Relaxed structures: Pbam Ti9Se2(100) on Fm-3m Cu(110)

1 cell of Ti9Se2(100) on 6 of Cu(110), with [001] along [001]; the film is strained by +2.9% and −1.5% in the plane and −0.8% along its normal. The learned potential PET-MAD placed the film on the substrate, for up to three pairs of terminations. DFT then relaxed up to 6 Å on each side of the interface, with the rest of the substrate held and the rest of the film rigid, and the same atoms of each slab alone.

The interface (60 Cu, 8 Se and 36 Ti atoms), relaxed in r2SCAN+rVV10:
104
Lattice="0 3.5694 0 -15.1436 0 0 0 0 38.4" pbc="T T F"
Cu -13.878 1.783 6.666
Cu -11.354 1.783 6.666
Cu -8.83 1.783 6.666
Cu -6.306 1.783 6.666
Cu -3.782 1.783 6.666
Cu -1.258 1.783 6.666
Cu -15.14 3.568 7.801
Cu -12.616 3.568 7.801
Cu -10.092 3.568 7.801
Cu -7.568 3.568 7.801
Cu -5.044 3.568 7.801
Cu -2.52 3.568 7.801
Cu -13.877 1.785 9.099
Cu -11.353 1.785 9.099
Cu -8.829 1.785 9.099
Cu -6.305 1.785 9.099
Cu -3.781 1.785 9.099
Cu -1.257 1.785 9.099
Cu -12.618 0 10.334
Cu -10.094 0 10.334
Cu -7.57 0 10.334
Cu -5.046 0 10.334
Cu -2.523 0 10.334
Cu 0.001 0 10.334
Cu -13.882 1.785 11.572
Cu -11.358 1.785 11.572
Cu -8.834 1.785 11.572
Cu -6.31 1.785 11.572
Cu -3.786 1.785 11.572
Cu -1.262 1.785 11.572
Cu -12.645 0 12.831
Cu -10.11 0 12.767
Cu -7.553 0 12.824
Cu -5.03 0 12.85
Cu -2.525 0 12.866
Cu -0.018 0 12.867
Cu -8.829 1.785 13.993
Cu -13.92 1.785 14.135
Cu -11.401 1.785 14.064
Cu -6.284 1.785 14.097
Cu -3.772 1.785 14.15
Cu -1.277 1.785 14.165
Cu -10.123 0 15.161
Cu -12.672 0 15.333
Cu -7.543 0 15.309
Cu -5.02 0 15.372
Cu -2.53 0 15.427
Cu -0.033 0 15.436
Cu -8.808 1.785 16.404
Cu -11.46 1.785 16.608
Cu -6.331 1.785 16.63
Cu -13.97 1.785 16.708
Cu -3.772 1.785 16.785
Cu -1.249 1.785 16.754
Cu -10.12 0 17.468
Cu -12.755 0 17.804
Cu -5.117 0 17.819
Cu -7.602 0 17.902
Cu -2.419 0 17.924
Cu -0.011 0 18.099
Ti -9.209 1.785 18.944
Ti -6.212 1.786 19.468
Ti -11.238 0 19.702
Ti -13.551 1.785 19.823
Ti -3.766 0.002 19.911
Ti -1.511 1.785 19.957
Ti -8.414 0 20.762
Se -15.077 0 21.101
Se -5.919 0.002 21.442
Ti -10.491 1.784 21.458
Ti -4.087 1.788 21.973
Ti -12.66 3.569 22.021
Ti -2.112 0.002 22.558
Ti -7.313 1.786 22.805
Ti -14.964 1.784 23.169
Ti -9.695 3.563 23.228
Ti -5.03 0.007 23.989
Ti -11.728 1.787 24.012
Se -13.514 0.003 24.563
Se -7.552 0.003 24.741
Ti -2.964 1.792 24.654
Ti -0.857 3.556 25.339
Ti -9.33 1.759 25.364
Ti -6.136 1.801 26.109
Ti -11.359 0.016 26.165
Ti -3.791 0.021 26.512
Ti -13.707 1.803 26.57
Ti -1.75 1.797 27.309
Ti -8.492 3.569 27.303
Se -15.104 0.014 27.905
Se -5.982 0.015 28.035
Ti -10.569 1.791 28.126
Ti -4.243 1.8 28.703
Ti -12.634 0.012 28.768
Ti -7.422 1.797 29.322
Ti -2.172 0.014 29.4
Ti -9.719 0.011 29.899
Ti -15.007 1.8 29.911
Ti -5.045 0.012 30.607
Ti -11.817 1.798 30.711
Ti -2.87 1.794 31.115
Se -7.526 0.011 31.21
Se -13.611 0.015 31.318
Ti -0.961 0.013 31.855

The strained slab of Pbam Ti9Se2(100) alone (8 Se and 36 Ti atoms), relaxed in r2SCAN+rVV10:
44
Lattice="0 3.5694 0 -15.1436 0 0 0 0 26.88" pbc="T T F"
Ti -9.284 1.784 6.818
Ti -11.235 0 7.656
Ti -6.404 1.786 7.785
Ti -3.983 0.002 7.957
Ti -13.398 1.785 8.274
Ti -1.841 1.786 8.656
Ti -8.437 3.569 8.704
Se -15.116 0.001 9.238
Ti -10.42 1.784 9.375
Se -6.01 0.002 9.601
Ti -4.193 1.788 10.037
Ti -12.609 0 10.136
Ti -2.154 0.002 10.808
Ti -7.364 1.786 10.933
Ti -14.965 1.785 11.349
Ti -9.748 3.565 11.297
Ti -5.075 0.007 12.122
Ti -11.732 1.788 12.115
Se -13.533 0.004 12.694
Ti -2.983 1.793 12.785
Se -7.571 0.004 12.873
Ti -9.349 1.76 13.495
Ti -0.877 3.557 13.471
Ti -6.155 1.802 14.241
Ti -11.379 0.018 14.296
Ti -3.81 0.022 14.643
Ti -13.726 1.804 14.701
Ti -8.511 0.001 15.435
Ti -1.769 1.798 15.441
Se -15.123 0.016 16.037
Se -6.001 0.016 16.167
Ti -10.588 1.792 16.257
Ti -4.262 1.801 16.835
Ti -12.653 0.013 16.899
Ti -2.191 0.015 17.532
Ti -7.441 1.798 17.453
Ti -9.738 0.012 18.031
Ti -15.026 1.801 18.043
Ti -5.064 0.013 18.739
Ti -11.836 1.799 18.842
Ti -2.889 1.796 19.247
Se -7.545 0.012 19.341
Se -13.63 0.016 19.45
Ti -0.98 0.014 19.987

The interface (60 Cu, 8 Se and 36 Ti atoms), relaxed in r2SCAN+rVV10:
104
Lattice="0 3.5694 0 -15.1436 0 0 0 0 38.4" pbc="T T F"
Cu -13.878 1.783 6.547
Cu -11.354 1.783 6.547
Cu -8.83 1.783 6.547
Cu -6.306 1.783 6.547
Cu -3.782 1.783 6.547
Cu -1.258 1.783 6.547
Cu -15.14 3.568 7.682
Cu -12.616 3.568 7.682
Cu -10.092 3.568 7.682
Cu -7.568 3.568 7.682
Cu -5.044 3.568 7.682
Cu -2.52 3.568 7.682
Cu -13.877 1.785 8.98
Cu -11.353 1.785 8.98
Cu -8.829 1.785 8.98
Cu -6.305 1.785 8.98
Cu -3.781 1.785 8.98
Cu -1.257 1.785 8.98
Cu -12.618 0 10.215
Cu -10.094 0 10.215
Cu -7.57 0 10.215
Cu -5.046 0 10.215
Cu -2.523 0 10.215
Cu 0.001 0 10.215
Cu -13.882 1.785 11.453
Cu -11.358 1.785 11.453
Cu -8.834 1.785 11.453
Cu -6.31 1.785 11.453
Cu -3.786 1.785 11.453
Cu -1.262 1.785 11.453
Cu -7.556 0.007 12.707
Cu -12.621 3.561 12.7
Cu -10.087 3.568 12.7
Cu -2.546 3.562 12.736
Cu -0.014 3.559 12.672
Cu -5.048 0.005 12.754
Cu -13.883 1.76 13.92
Cu -11.351 1.773 13.933
Cu -8.822 1.79 13.944
Cu -1.297 1.761 13.944
Cu -6.299 1.807 14.012
Cu -3.804 1.788 14.046
Cu -0.03 3.515 15.097
Cu -10.1 0.003 15.185
Cu -7.56 0.026 15.198
Cu -12.627 3.527 15.187
Cu -5.039 0.051 15.337
Cu -2.561 3.547 15.279
Cu -13.924 1.656 16.392
Cu -1.335 1.688 16.447
Cu -11.407 1.764 16.428
Cu -8.847 1.823 16.444
Cu -6.252 1.862 16.573
Cu -3.773 1.858 16.676
Cu -0.107 3.361 17.462
Cu -7.508 0.101 17.632
Cu -10.207 0.03 17.674
Cu -12.841 3.414 17.716
Cu -2.472 0.028 17.889
Cu -4.894 0.135 17.991
Ti -14.604 1.382 19.134
Ti -11.619 1.625 19.064
Ti -8.944 1.974 19.057
Ti -6.159 2.015 19.348
Se -1.702 0.671 20.261
Ti -3.594 2.384 20.312
Se -7.702 0.281 20.4
Ti -13.104 2.905 20.484
Ti -10.274 0.319 20.908
Ti -5.445 0.507 21.606
Ti -0.464 2.506 21.709
Ti -13.145 0.755 22.211
Ti -7.9 2.215 22.275
Ti -2.75 0.635 22.708
Ti -11.148 2.326 22.837
Se -9.407 0.521 23.51
Ti -4.874 2.354 23.566
Se -0.273 0.638 23.665
Ti -6.919 0.606 24.24
Ti -13.591 2.402 24.263
Ti -1.647 2.36 25.003
Ti -11.565 0.578 25.063
Ti -3.989 0.573 25.413
Ti -9.215 2.361 25.473
Ti -14.489 0.605 26.235
Ti -6.019 2.403 26.211
Se -7.812 0.601 26.8
Se -1.797 0.585 26.959
Ti -12.374 2.375 26.986
Ti -3.583 2.371 27.505
Ti -10.285 0.591 27.652
Ti -5.643 0.598 28.316
Ti -0.405 2.375 28.355
Ti -13.221 0.593 28.83
Ti -7.943 2.386 28.783
Ti -2.763 0.59 29.437
Ti -11.136 2.385 29.673
Se -9.326 0.602 30.225
Ti -4.769 2.374 30.158
Se -0.299 0.592 30.424
Ti -6.827 0.595 30.811
Ti -13.638 2.375 30.792
Ti -2.081 2.373 31.275
Ti -4.149 0.593 31.988

The strained slab of Pbam Ti9Se2(100) alone (8 Se and 36 Ti atoms), relaxed in r2SCAN+rVV10:
44
Lattice="0 3.5694 0 -15.1436 0 0 0 0 26.88" pbc="T T F"
Ti -11.753 0.555 6.606
Ti -9.721 2.338 7.325
Ti -14.415 0.556 7.798
Ti -6.138 2.337 7.83
Se -7.926 0.553 8.284
Se -1.783 0.556 8.441
Ti -12.393 2.34 8.452
Ti -3.623 2.339 9.009
Ti -10.344 0.553 9.216
Ti -5.723 0.553 9.817
Ti -0.392 2.343 9.83
Ti -13.263 0.559 10.29
Ti -8.014 2.337 10.338
Ti -2.764 0.55 11.018
Ti -11.235 2.335 11.1
Ti -4.822 2.336 11.645
Se -9.426 0.549 11.711
Se -0.278 0.561 11.851
Ti -6.95 0.567 12.442
Ti -13.622 2.363 12.465
Ti -1.678 2.321 13.205
Ti -11.596 0.539 13.265
Ti -4.021 0.534 13.615
Ti -9.246 2.322 13.675
Ti -14.52 0.566 14.437
Ti -6.05 2.363 14.413
Se -7.843 0.562 15.002
Se -1.828 0.546 15.161
Ti -12.405 2.336 15.188
Ti -3.614 2.332 15.707
Ti -10.316 0.552 15.854
Ti -5.674 0.559 16.518
Ti -0.436 2.336 16.557
Ti -13.252 0.553 17.032
Ti -7.974 2.346 16.985
Ti -2.795 0.551 17.639
Ti -11.168 2.345 17.875
Se -9.357 0.562 18.427
Ti -4.8 2.335 18.36
Se -0.33 0.553 18.626
Ti -6.859 0.556 19.013
Ti -13.669 2.336 18.994
Ti -2.112 2.333 19.477
Ti -4.18 0.553 20.19

The interface (60 Cu, 8 Se and 36 Ti atoms), relaxed in r2SCAN+rVV10:
104
Lattice="0 3.5694 0 -15.1436 0 0 0 0 40.32" pbc="T T F"
Cu -13.878 1.783 7.414
Cu -11.354 1.783 7.414
Cu -8.83 1.783 7.414
Cu -6.306 1.783 7.414
Cu -3.782 1.783 7.414
Cu -1.258 1.783 7.414
Cu -15.14 3.568 8.549
Cu -12.616 3.568 8.549
Cu -10.092 3.568 8.549
Cu -7.568 3.568 8.549
Cu -5.044 3.568 8.549
Cu -2.52 3.568 8.549
Cu -13.877 1.785 9.847
Cu -11.353 1.785 9.847
Cu -8.829 1.785 9.847
Cu -6.305 1.785 9.847
Cu -3.781 1.785 9.847
Cu -1.257 1.785 9.847
Cu -12.618 0 11.082
Cu -10.094 0 11.082
Cu -7.57 0 11.082
Cu -5.046 0 11.082
Cu -2.523 0 11.082
Cu 0.001 0 11.082
Cu -13.882 1.785 12.32
Cu -11.358 1.785 12.32
Cu -8.834 1.785 12.32
Cu -6.31 1.785 12.32
Cu -3.786 1.785 12.32
Cu -1.262 1.785 12.32
Cu -12.627 0 13.574
Cu -10.101 0 13.579
Cu -7.582 0 13.617
Cu -5.079 0 13.606
Cu -2.549 0 13.552
Cu -0.008 0 13.573
Cu -13.907 1.785 14.822
Cu -11.377 1.785 14.826
Cu -8.848 1.785 14.843
Cu -3.837 1.785 14.824
Cu -1.292 1.785 14.787
Cu -6.347 1.785 14.903
Cu -2.584 0 15.998
Cu -12.659 0 16.066
Cu -10.123 0 16.07
Cu -5.109 0 16.146
Cu -0.034 0 16.067
Cu -7.608 0 16.193
Cu -13.949 1.785 17.331
Cu -11.428 1.784 17.335
Cu -1.31 1.784 17.257
Cu -8.861 1.784 17.37
Cu -3.908 1.785 17.352
Cu -6.378 1.785 17.5
Cu -2.632 0 18.363
Cu -10.203 0 18.476
Cu -12.656 0 18.552
Cu -0.029 0 18.622
Cu -5.175 0 18.723
Cu -7.582 0 18.81
Ti -1.43 1.784 19.835
Ti -13.761 1.784 20.113
Se -9.324 3.568 20.614
Se -3.232 0 20.701
Ti -5.191 1.784 20.839
Ti -11.809 3.568 21.006
Ti -7.165 3.569 21.805
Ti -14.821 0 22.002
Ti -2.222 1.785 22.267
Ti -9.448 1.783 22.463
Ti -12.801 1.783 22.881
Ti -4.291 3.568 23.111
Ti -6.316 1.783 23.597
Se -10.979 3.565 23.677
Se -1.743 0.001 23.998
Ti -8.408 0.004 24.441
Ti -15.087 1.788 24.451
Ti -13.133 0 25.244
Ti -3.23 1.783 25.255
Ti -5.564 3.553 25.635
Ti -10.79 1.771 25.695
Ti -7.594 1.813 26.433
Ti -0.92 0.015 26.456
Ti -13.962 1.788 27.145
Se -9.368 3.568 27.054
Se -3.406 3.568 27.232
Ti -11.869 0 27.786
Ti -5.185 1.783 27.774
Ti -7.204 0.008 28.575
Ti -1.996 1.785 28.633
Ti -9.57 1.788 28.955
Ti -14.833 0.002 29.103
Ti -4.373 0.001 29.724
Ti -12.758 1.786 29.825
Se -10.958 0.002 30.281
Ti -6.421 1.787 30.525
Se -1.882 0 30.717
Ti -8.507 0.004 31.173
Ti -15.14 1.782 31.198
Ti -3.67 1.782 31.561
Ti -12.98 0 31.92
Ti -10.609 1.787 32.082
Ti -5.806 0.002 32.295
Ti -7.819 1.79 33.045

The strained slab of Pbam Ti9Se2(100) alone (8 Se and 36 Ti atoms), relaxed in r2SCAN+rVV10:
44
Lattice="0 3.5694 0 -15.1436 0 0 0 0 26.88" pbc="T T F"
Ti -0.992 3.563 6.897
Se -9.56 3.562 7.438
Se -3.53 3.563 7.426
Ti -14.173 1.778 7.546
Ti -5.372 1.777 8.106
Ti -12.008 3.562 8.079
Ti -2.099 1.778 8.791
Ti -7.44 3.562 8.891
Ti -9.662 1.777 9.32
Ti -14.963 3.563 9.308
Ti -12.867 1.777 9.949
Ti -4.452 3.561 9.991
Ti -6.497 1.776 10.64
Se -11.1 3.559 10.662
Se -1.982 3.565 10.84
Ti -8.611 3.568 11.407
Ti -0.167 1.783 11.465
Ti -3.401 1.778 12.154
Ti -13.287 3.564 12.21
Ti -10.96 1.766 12.641
Ti -5.734 3.547 12.581
Ti -1.089 0.01 13.403
Ti -7.763 1.808 13.379
Se -9.538 3.562 14
Ti -14.132 1.782 14.091
Se -3.576 3.563 14.178
Ti -5.354 1.778 14.72
Ti -12.038 3.564 14.732
Ti -7.373 0.003 15.521
Ti -2.165 1.78 15.579
Ti -9.739 1.782 15.901
Ti -15.002 3.566 16.049
Ti -4.542 3.564 16.67
Ti -12.928 1.781 16.771
Se -11.128 3.566 17.227
Ti -6.59 1.781 17.471
Se -2.052 3.564 17.663
Ti -0.166 1.776 18.144
Ti -8.677 3.568 18.119
Ti -3.839 1.777 18.507
Ti -13.149 3.564 18.866
Ti -10.778 1.781 19.028
Ti -5.975 3.566 19.241
Ti -7.989 1.785 19.991
